Relaxed structures: GaSb/In0.5625Al0.4375As0.9375Sb0.0625 on In0.5625Al0.4375As0.9375Sb0.0625(001)

Each layer is strained to the substrate's lattice, and an alloy is one quasirandom cell.

Bulk GaSb, strained in its (001) plane (GaSb), relaxed in r2SCAN+rVV10:
{"group": "I-4m2", "cell": {"a": 4.194, "c": 6.27}, "sites": [["Ga", "2a", 0, 0, 0], ["Sb", "2d", 0, 0.5, 0.75]]}

Bulk In0.5625Al0.4375As0.9375Sb0.0625, strained in its (001) plane (7 Al, 15 As, 9 In and 1 Sb atoms), relaxed in r2SCAN+rVV10:
32
Lattice="8.3877 0 0 0 8.3877 0 0 0 11.8313" pbc="T T T"
In 0.053 4.228 0.72
Al 4.152 4.22 0.712
In 0.035 8.349 0.691
Al 4.158 8.352 0.693
As 6.19 0 2.075
As 6.185 4.193 2.103
As 2.219 4.307 2.214
As 2.199 8.277 2.19
In 2.144 2.099 3.639
Al 2.141 6.294 3.648
In 6.232 2.08 3.667
In 6.233 6.308 3.667
As 0.114 6.272 5.033
As 0.01 2.123 5.143
As 4.058 6.376 5.177
As 4.168 2.021 5.288
In 0.134 8.36 6.622
Al 4.059 8.363 6.632
In 0.045 4.232 6.705
In 4.154 4.232 6.712
Sb 6.203 8.289 8.126
As 6.286 4.301 8.221
As 2.11 4.19 8.34
As 2.207 8.387 8.256
Al 2.145 6.298 9.64
Al 2.147 2.084 9.652
In 6.241 2.161 9.719
Al 6.25 6.217 9.719
As 0.019 6.282 10.922
As 0.124 2.099 11.034
As 4.176 6.272 11.115
As 4.062 2.102 11.225

A superlattice of the two layers (10 Al, 23 As, 24 Ga, 14 In and 25 Sb atoms), relaxed in r2SCAN:
96
Lattice="8.3877 0 0 0 8.3877 0 0 0 36.5751" pbc="T T T"
Ga 0.02 4.21 0.747
Ga 4.177 4.21 0.81
Ga 0.018 8.367 0.752
Ga 4.181 8.365 0.809
Sb 6.308 4.214 2.327
Sb 6.307 8.365 2.331
Sb 2.082 4.194 2.366
Sb 2.085 8.385 2.365
Ga 2.09 2.096 3.922
Ga 6.299 2.097 3.874
Ga 2.09 6.29 3.926
Ga 6.299 6.289 3.918
Sb 4.206 2.097 5.462
Sb 8.375 2.096 5.474
Sb 4.197 6.289 5.478
Sb 8.386 6.289 5.49
Ga 4.197 0.004 7.039
Ga 8.382 0.003 7.042
Ga 4.197 4.189 7.041
Ga 8.382 4.188 7.044
Sb 2.093 0.002 8.603
Sb 6.292 0 8.611
Sb 2.093 4.192 8.605
Sb 6.292 4.194 8.613
Ga 2.088 2.097 10.172
Ga 6.296 2.096 10.175
Ga 2.089 6.292 10.174
Ga 6.296 6.292 10.178
Sb 4.191 2.096 11.72
Sb 4.192 6.294 11.728
Sb 8.387 2.098 11.754
Sb 8.385 6.292 11.761
Ga 4.192 0.007 13.287
Ga 8.384 0.006 13.334
Ga 4.192 4.19 13.28
Ga 8.381 4.191 13.332
Sb 2.118 0.006 14.874
Sb 6.263 0.015 14.878
Sb 2.121 4.192 14.866
Sb 6.259 4.184 14.876
Ga 2.142 2.103 16.443
Ga 2.142 6.289 16.429
Ga 6.237 6.293 16.422
Ga 6.237 2.1 16.472
Sb 0.009 2.111 17.934
Sb 8.38 6.283 17.89
Sb 4.173 2.1 18.107
Sb 4.194 6.295 18.064
In 0.006 4.219 19.714
Al 4.187 4.218 19.695
In 0.021 8.371 19.677
Al 4.173 8.371 19.698
As 6.195 0.003 21.093
As 6.176 4.198 21.139
As 2.212 4.3 21.165
As 2.192 8.298 21.171
In 2.142 2.112 22.636
Al 2.139 6.293 22.617
In 6.229 2.078 22.691
In 6.234 6.317 22.69
As 0.127 6.274 24.029
As 0.015 2.127 24.151
As 4.043 6.376 24.169
As 4.158 2.024 24.295
In 0.137 8.361 25.627
Al 4.049 8.361 25.629
In 0.05 4.238 25.709
In 4.152 4.237 25.715
Sb 6.196 8.281 27.121
As 6.286 4.3 27.225
As 2.112 4.19 27.346
As 2.211 8.386 27.258
Al 2.147 6.299 28.64
Al 2.15 2.08 28.654
In 6.24 2.153 28.72
Al 6.247 6.214 28.724
As 0.024 6.289 29.914
As 0.129 2.089 30.031
As 4.171 6.271 30.119
As 4.059 2.101 30.233
In 0.074 4.228 31.529
In 0.043 8.344 31.531
Al 4.159 8.348 31.532
Al 4.143 4.221 31.552
As 6.206 4.192 32.891
As 6.193 8.382 32.905
As 2.205 8.263 33.042
As 2.206 4.307 33.07
In 2.135 2.085 34.484
In 6.254 2.098 34.465
Al 2.138 6.293 34.523
In 6.256 6.283 34.471
As 0.088 6.291 35.923
As 8.385 2.092 36.001
As 4.11 6.287 36.006
As 4.199 2.094 36.084
